Relaxed surfaces of Ba2ZrS4 (I4/mmm)

Miller indices refer to the conventional cell with roughly a = 4.9 Å, c = 15.9 Å. A slab's termination, or an adsorbate's site, needn't be the most stable one. Unless it was free, the lattice is the bulk crystal's, which may come from another functional.

A (110) slab (8 Ba, 16 S and 4 Zr atoms), relaxed in r2SCAN:
28
Lattice="7.0455 0 0 -3.5228 7.912 0 0 0 29.891" pbc="T T F"
S 2.214 0 8.187
Zr 0.318 0 9.619
S -0.217 2.472 9.721
S 3.306 5.44 9.721
Ba 3.469 2.34 9.906
Ba -0.054 5.571 9.906
S 5.131 0 11.221
S 1.606 0 11.64
Zr 3.646 0 13.148
Ba -0.027 2.235 13.211
S 3.471 2.592 13.196
S -0.052 5.32 13.196
Ba 3.496 5.677 13.211
S 5.397 0 14.856
S 1.874 0 15.035
Zr 0.123 0 16.743
Ba 3.496 2.235 16.68
S -0.052 2.592 16.695
S 3.471 5.32 16.695
Ba -0.027 5.677 16.68
S 5.129 0 18.251
S 1.608 0 18.67
Ba -0.054 2.34 19.985
Ba 3.469 5.571 19.985
S 3.306 2.472 20.17
S -0.217 5.44 20.17
Zr 3.841 0 20.272
S 5.737 0 21.704

A (001) slab (4 Ba, 8 S and 2 Zr atoms), relaxed in r2SCAN:
14
Lattice="4.9819 0 0 0 4.9819 0 0 0 28.8768" pbc="T T F"
S 0 0 7.882
Ba 2.491 2.491 8.324
Zr 0 0 10.414
S 2.491 0 10.473
S 0 2.491 10.473
Ba 2.491 2.491 12.765
S 0 0 13.047
S 2.491 2.491 15.83
Ba 0 0 16.111
S 2.491 0 18.404
S 0 2.491 18.404
Zr 2.491 2.491 18.463
Ba 0 0 20.552
S 2.491 2.491 20.994

A (100) slab (10 Ba, 20 S and 5 Zr atoms), relaxed in r2SCAN:
35
Lattice="4.9819 0 0 0 15.8239 0 0 0 25.7639" pbc="T T F"
S 2.491 0 7.622
S 2.491 7.912 7.775
Zr 0 0 8
S 0 2.554 8.193
S 0 13.27 8.193
Ba 0 5.582 8.298
Ba 0 10.242 8.298
Ba 2.491 2.203 10.331
Zr 2.491 7.912 10.288
Ba 2.491 13.621 10.331
S 0 0 10.402
S 2.491 5.33 10.374
S 2.491 10.494 10.374
S 0 7.912 10.457
Zr 0 0 12.882
S 2.491 0 12.882
S 0 2.592 12.882
Ba 0 5.673 12.882
S 2.491 7.912 12.882
Ba 0 10.151 12.882
S 0 13.232 12.882
S 0 7.912 15.307
S 0 0 15.362
Ba 2.491 2.203 15.433
S 2.491 5.33 15.389
S 2.491 10.494 15.389
Ba 2.491 13.621 15.433
Zr 2.491 7.912 15.476
Ba 0 5.582 17.466
Ba 0 10.242 17.466
S 0 2.554 17.571
S 0 13.27 17.571
Zr 0 0 17.764
S 2.491 7.912 17.989
S 2.491 0 18.142

A (312) slab (14 Ba, 28 S and 7 Zr atoms), relaxed in r2SCAN with the first 19 atoms held:
49
Lattice="8.6608 0 0 2.9293 14.6747 0 0 0 26.6816" pbc="T T F"
Zr 2.929 11.292 11.494
Ba 7.846 4.756 11.933
S 5.288 12.213 11.999
S 6.511 1.698 12.267
S 3.646 9.035 12.267
S 2.003 5.856 12.535
Ba 8.107 13.314 12.601
Zr 4.362 6.778 13.04
Ba 0.618 0.241 13.478
S 6.721 7.699 13.544
S 5.079 4.521 13.812
S 10.874 11.858 13.812
S 3.436 1.342 14.08
Ba 9.54 8.8 14.146
Zr 5.795 2.263 14.585
Ba 4.98 10.402 15.023
S 8.154 3.185 15.089
S 6.511 0.006 15.357
S 3.646 7.344 15.357
S 4.627 6.947 7.294
Zr 6.114 5.742 8.598
S 6.348 3.28 8.844
S 3.89 10.691 9.234
S 8.131 6.839 9.285
Ba 4.902 13.688 9.296
Ba 2.429 7.909 9.501
S 4.714 0.257 9.772
Zr 7.04 1.151 10.011
S 0.819 1.883 10.385
Ba 6.427 9.287 10.618
S 10.75 13.522 10.556
S 4.908 6.041 10.682
Ba 3.675 3.011 11.122
S 9.257 10.249 11.208
Ba 2.429 4.361 15.612
S 7.817 11.517 15.571
Zr 10.267 12.427 16.332
Ba 6.366 5.961 16.555
S 3.822 13.693 16.558
Ba 6.791 14.353 16.808
S 5.074 2.706 16.975
S 2.353 10.255 17.123
S 9.217 7.292 17.2
Zr 3.082 7.732 17.653
Ba 7.708 1.262 17.753
S 5.367 8.773 17.927
Ba 8.111 10.005 18.259
S 3.585 5.572 18.423
S 9.208 13.19 18.472

A (101) slab (12 Ba, 24 S and 6 Zr atoms), relaxed in r2SCAN with the first 16 atoms held:
42
Lattice="8.6608 0 0 2.8657 9.5428 0 0 0 30.0559" pbc="T T F"
S 7.944 0.215 12.652
S 9.377 4.987 12.652
Ba 2.051 1.985 13.326
Ba 3.483 6.757 13.326
S 4.869 1.139 14.252
S 6.302 5.91 14.252
Zr 7.228 0.43 15.028
S 7.944 2.816 15.028
Zr 8.661 5.202 15.028
S 9.377 7.587 15.028
S 2.359 4.493 15.803
S 3.792 9.265 15.803
Ba 5.177 3.647 16.73
Ba 6.61 8.418 16.73
S 6.511 0.645 17.404
S 7.944 5.417 17.404
S 3.804 9.237 7.878
Ba 3.298 1.348 9.021
Ba 4.894 6.586 9.059
S 7.661 5.54 9.654
S 6.133 0.706 9.758
Zr 8.494 0.036 10.005
S 9.325 2.426 10.235
Zr 9.877 4.837 10.349
S 10.789 7.131 10.273
S 3.733 4.06 10.566
S 5.18 8.861 11.197
Ba 6.576 3.128 11.906
Ba 8.07 8.056 12.033
Ba 10.685 7.119 18.023
Ba 9.313 2.504 18.15
S 4.914 6.314 18.859
S 3.495 1.572 19.49
Zr 6.012 0.795 19.707
S 6.564 3.206 19.821
S 7.966 8.044 19.783
Zr 7.395 5.596 20.051
S 9.755 4.926 20.298
S 8.227 0.092 20.402
Ba 3.93 4.284 21.035
Ba 5.2 8.589 20.997
S 6.29 5.938 22.178

A (211) slab (20 Ba, 40 S and 10 Zr atoms), relaxed in r2SCAN with the first 24 atoms held:
70
Lattice="11.1399 0 0 -4.456 15.98 0 0 0 26.8311" pbc="T T F"
S -1.114 5.743 11.569
S 2.228 13.733 11.569
Ba 10.026 2.689 12
Ba 2.228 10.679 12
S 4.456 0.466 12.312
S 7.798 8.456 12.312
Ba 2.228 6.233 12.625
Ba 5.57 14.223 12.625
S 2.228 3.178 13.056
S 5.57 11.168 13.056
Zr 2.228 0.621 13.416
S 7.798 0.621 13.416
S 0 8.611 13.416
Zr 5.57 8.611 13.416
S 5.57 6.054 13.776
S -2.228 14.044 13.776
Ba 5.57 2.999 14.206
Ba -2.228 10.989 14.206
S 0 0.777 14.519
S 3.342 8.767 14.519
Ba 8.912 6.544 14.832
Ba 1.114 14.534 14.832
S 8.912 3.489 15.262
S 1.114 11.479 15.262
S -2.243 15.787 7.888
S 3.269 5.861 8.338
S 3.922 10.387 8.332
Ba 0.018 5.669 8.646
Ba 3.424 13.632 8.728
S 0.25 2.687 9.024
S 8.751 7.871 8.998
Zr 3.305 8.159 9.047
S 1.073 15.825 8.961
Zr 0.219 0.143 9.067
S 6.434 13.564 9.474
Ba 3.411 2.258 9.645
S 8.903 0.361 9.912
S 1.137 8.303 10.006
Ba 6.767 10.51 9.971
Ba -1.102 14.048 10.458
Ba 6.915 5.916 10.717
Zr 6.697 0.442 11.007
S 6.415 2.964 11.038
S -1.241 10.955 10.968
S 4.587 8.115 11.066
Zr -1.199 8.467 11.083
S 1.11 0.255 11.292
S 6.688 8.977 15.539
Zr 8.997 0.766 15.748
S 3.211 1.118 15.765
S 1.383 6.268 15.793
Zr 1.101 8.79 15.824
S 4.583 14.257 15.863
Ba 0.883 3.317 16.114
Ba 4.444 11.165 16.373
S 6.661 0.93 16.825
S -1.105 8.872 16.919
Ba -3.425 14.703 16.86
Ba 4.386 6.975 17.186
S -3.092 11.648 17.357
Zr 4.493 1.074 17.784
S 10.187 1.361 17.833
S 7.548 6.546 17.807
Zr 7.579 9.09 17.765
S 2.269 9.388 17.87
Ba -0.082 11.581 18.103
Ba 7.78 3.563 18.185
S 4.529 3.372 18.493
S -0.58 14.825 18.499
S 5.585 9.426 18.943

A (301) slab (28 Ba, 56 S and 14 Zr atoms), relaxed in r2SCAN with the first 36 atoms held:
98
Lattice="9.9639 0 0 -2.491 23.8662 0 0 0 27.361" pbc="T T F"
S 0 13.169 11.759
S 4.982 13.169 11.759
Zr 0 15.738 12.029
S 2.491 15.738 12.029
Zr 4.982 15.738 12.029
S 7.473 15.738 12.029
S 0 18.306 12.298
S 4.982 18.306 12.298
Ba 0 21.374 12.62
Ba 4.982 21.374 12.62
S 2.491 23.606 12.855
S 7.473 23.606 12.855
Ba 2.491 1.972 13.089
Ba 7.473 1.972 13.089
S 2.491 5.04 13.411
S 7.473 5.04 13.411
S 0 7.609 13.681
Zr 2.491 7.609 13.681
S 4.982 7.609 13.681
Zr 7.473 7.609 13.681
S 2.491 10.177 13.95
S 7.473 10.177 13.95
Ba 2.491 13.245 14.272
Ba 7.473 13.245 14.272
S 0 15.478 14.506
S 4.982 15.478 14.506
Ba 2.491 17.71 14.741
Ba 7.473 17.71 14.741
S 2.491 20.778 15.063
S 7.473 20.778 15.063
S 0 23.346 15.332
Zr 2.491 23.346 15.332
S 4.982 23.346 15.332
Zr 7.473 23.346 15.332
S 0 2.048 15.602
S 4.982 2.048 15.602
S 0.001 0.555 7.85
S 0 8.226 8.438
S 4.982 8.145 8.455
Ba 2.238 2.582 8.659
Ba 7.726 2.582 8.658
S 2.433 5.595 8.759
S 7.53 5.595 8.759
Zr 2.481 8.139 8.829
Zr 7.485 8.14 8.829
S 2.504 10.655 9.303
S 7.459 10.656 9.303
S 0.005 16.005 9.483
S 4.977 16.008 9.451
Ba 2.51 13.645 9.7
Ba 7.453 13.648 9.699
Ba 2.508 18.146 10.121
Ba 7.456 18.17 10.126
Zr 7.473 23.647 10.141
S 4.982 2.409 10.219
S 2.488 21.196 10.334
S 0.037 23.817 10.333
S 4.945 23.814 10.331
S 7.476 21.176 10.406
Zr 2.491 23.65 10.478
S 0 2.537 10.844
Ba 4.982 5.652 10.804
Ba 0 5.676 10.992
S 2.499 7.872 11.216
S 7.464 7.872 11.216
Ba 0 10.06 11.375
Ba 4.982 10.064 11.376
Ba 0 5.153 15.985
Ba 4.982 5.157 15.986
S 2.483 7.345 16.145
S 7.481 7.345 16.145
Ba 4.982 9.541 16.369
S 4.982 12.681 16.517
Ba 0 9.566 16.557
Zr 0 15.433 16.883
S 2.454 15.267 17.028
S 7.51 15.27 17.03
S 0.003 17.887 17.027
S 4.979 17.907 16.955
S -0.001 12.809 17.142
Zr 4.982 15.436 17.22
Ba -0.017 20.938 17.24
Ba 4.999 20.914 17.235
Ba 2.472 1.572 17.661
Ba 7.492 1.569 17.662
S 2.486 23.079 17.878
S 7.478 23.076 17.91
S 2.478 4.563 18.058
S 7.487 4.561 18.058
Zr 2.501 7.078 18.532
Zr 7.461 7.077 18.532
S 2.549 9.623 18.602
S 7.416 9.622 18.602
Ba 2.743 12.635 18.702
Ba 7.22 12.636 18.703
S 4.982 6.991 18.923
S 0 7.073 18.906
S 4.981 14.663 19.511

A (112) slab (8 Ba, 16 S and 4 Zr atoms), relaxed in r2SCAN:
28
Lattice="7.0455 0 0 0 8.6608 0 0 0 28.6727" pbc="T T F"
S 2.308 0.696 8.186
S 6.711 6.627 8.44
Ba 3.556 6.605 8.828
Zr 0.337 0.1 9.427
S 6.804 2.302 10.544
Ba 3.497 1.989 10.773
S 5.188 8.055 11.026
S 1.632 7.872 11.269
S 3.434 4.915 11.611
Ba 6.956 5.197 11.662
Zr 3.622 7.267 12.737
Ba 7.004 0.608 13.59
S 3.436 0.932 13.84
S 5.41 6.531 14.225
S 1.887 6.492 14.447
S 6.959 3.43 14.833
Ba 3.481 3.754 15.082
Zr 0.099 5.756 15.935
Ba 3.433 7.825 17.011
S 6.957 8.108 17.061
S 5.155 5.151 17.404
S 1.665 4.968 17.647
Ba 7.019 2.374 17.899
S 3.281 2.06 18.129
Zr 3.86 4.262 19.246
Ba 0.033 6.418 19.845
S 3.188 6.396 20.233
S 5.831 3.666 20.487

A (213) slab (20 Ba, 40 S and 10 Zr atoms), relaxed in r2SCAN with the first 24 atoms held:
70
Lattice="11.1399 0 0 -2.228 17.1777 0 0 0 26.062" pbc="T T F"
Ba 10.026 3.368 11.131
Ba 8.912 11.957 11.131
S 4.456 1.3 12.005
S 2.228 4.113 12.026
S 5.57 7.077 11.983
S 3.342 9.889 12.005
S 1.114 12.702 12.026
S 4.456 15.666 11.983
Ba 8.912 7.822 12.878
Ba 7.798 16.41 12.878
Zr 2.228 1.734 13.031
S 7.798 1.734 13.031
Zr 1.114 10.323 13.031
S 6.684 10.323 13.031
Ba 5.57 4.235 13.184
Ba 4.456 12.824 13.184
S 1.114 7.944 14.036
S 0 16.533 14.036
S 0 2.167 14.057
S 8.912 4.98 14.079
S -1.114 10.756 14.057
S 7.798 13.568 14.079
Ba 5.57 0.1 14.931
Ba 4.456 8.688 14.931
S 0.293 9.209 7.339
S 0.033 16.486 8.046
S 0.338 2.432 8.329
S 3.328 17.004 8.902
Zr 0.233 0.094 8.963
S 4.271 8.386 9.005
Zr 10.018 8.466 9.032
Ba 3.352 2.133 9.064
Ba 2.313 10.814 9.145
Ba 6.625 6.261 9.218
Ba 5.648 14.893 9.257
S 7.767 9.32 9.46
S 8.935 0.592 9.827
S 9.83 6.207 9.84
S 5.254 11.918 10.007
S 8.597 14.85 10.048
S 6.373 3.406 10.103
Zr 6.683 0.922 10.734
Zr 5.543 9.585 10.823
S 0.001 9.477 10.881
Ba 1.16 15.633 10.944
S 1.126 0.756 11.12
Ba 2.379 7.034 11.127
Ba 0.963 5.022 14.935
S 2.215 11.3 14.942
Ba -0.046 13.601 15.118
Zr 8.939 2.472 15.239
S 3.341 2.579 15.181
Zr 7.799 11.135 15.328
S 8.109 8.65 15.959
S 3.657 14.384 16.014
S 9.228 0.138 16.055
S 4.652 5.849 16.222
S 5.547 11.465 16.235
S 6.715 2.737 16.602
Ba 7.857 5.795 16.844
Ba 6.606 14.341 16.805
Ba 1.029 1.243 16.917
Zr 4.464 3.591 17.03
Ba -0.01 9.924 16.998
S 10.211 3.671 17.057
Zr 3.109 11.963 17.099
S 8.926 12.23 17.16
S 3.004 9.625 17.733
S 1.081 12.748 18.016
S 3.049 2.848 18.723

A (103) slab (16 Ba, 32 S and 8 Zr atoms), relaxed in r2SCAN with the first 22 atoms held:
56
Lattice="9.9639 0 0 -2.491 10.8832 0 0 0 30.3627" pbc="T T F"
Ba 0 7.384 13.101
Ba 4.982 7.384 13.101
S 0 4.042 13.37
Zr 2.491 4.042 13.37
S 4.982 4.042 13.37
Zr 7.473 4.042 13.37
Ba 0 0.699 13.64
Ba 4.982 0.699 13.64
S 2.491 5.919 15.144
S 7.473 5.919 15.144
S 2.491 2.331 15.181
S 7.473 2.331 15.181
S 0 9.626 15.219
S 4.982 9.626 15.219
Ba 0 3.963 16.723
Ba 4.982 3.963 16.723
S 0 0.621 16.992
Zr 2.491 0.621 16.992
S 4.982 0.621 16.992
Zr 7.473 0.621 16.992
Ba 2.491 8.162 17.262
Ba 7.473 8.162 17.262
S 7.372 5.167 8.326
S 2.498 9.763 8.359
S 0.064 1.336 8.494
S 0.018 7.408 9.526
S 4.952 7.413 9.57
Ba 5.266 10.708 9.561
Zr 7.491 7.11 9.669
Ba -0.237 10.686 9.657
Zr 2.494 7.926 9.854
Ba -0.131 3.853 9.997
Ba 5.063 4.101 10.202
S 2.476 5.598 11.3
S 7.446 9.258 11.383
S 7.366 2.169 11.588
S 2.618 2.044 11.727
S 7.462 5.821 11.678
S 2.482 9.125 11.934
S 4.991 6.42 18.429
S 7.345 2.618 18.636
S 0.011 9.725 18.684
S 2.598 2.493 18.775
S 0.027 6.287 18.98
S 4.997 9.947 19.063
Ba 4.9 0.561 20.161
Ba 0.131 0.81 20.365
Zr 4.979 7.619 20.509
Ba 7.71 4.859 20.705
Zr -0.018 8.436 20.693
Ba 2.207 4.837 20.802
S 2.521 8.132 20.793
S 7.455 8.137 20.837
S -0.064 3.326 21.869
S 4.975 5.783 22.004
S 0.101 10.378 22.037

A (213) slab (10 Ba, 20 S and 5 Zr atoms), relaxed in r2SCAN with the first 12 atoms held:
35
Lattice="8.6608 0 0 1.4329 11.0474 0 0 0 26.0406" pbc="T T F"
Ba 3.744 8.501 11.11
S 2.003 0.864 12.005
S 5.079 2.711 11.983
S 8.154 4.559 11.962
Ba 7.846 7.969 12.857
Zr 4.362 0.558 13.01
S 5.079 6.081 13.01
Ba 2.312 4.193 13.162
S 6.721 0.252 14.014
S 5.079 9.451 14.036
S 2.003 7.603 14.057
Ba 6.413 3.662 14.909
S 6.705 10.584 7.279
S 6.7 3.438 8.99
Zr 7.377 9.151 8.985
Ba 4.09 1.818 9.122
Ba 9.069 5.478 9.199
S 6.249 7.038 9.48
S 9.667 8.668 9.606
S 3.301 4.901 9.969
S 6.553 10.401 10.846
Zr 5.682 4.857 10.852
Ba 7.807 1.418 11.221
S 3.55 1.768 14.911
Ba 2.395 10.917 15.215
Zr 4.428 7.304 15.343
S 0.742 3.557 15.893
S 6.899 7.302 15.917
S 3.806 5.116 16.228
Ba 1.047 6.487 16.782
Ba 6.106 10.443 16.984
Zr 3.029 2.754 17.074
S 3.458 8.565 17.147
S 5.344 2.353 17.662
S 2.033 0.848 18.038
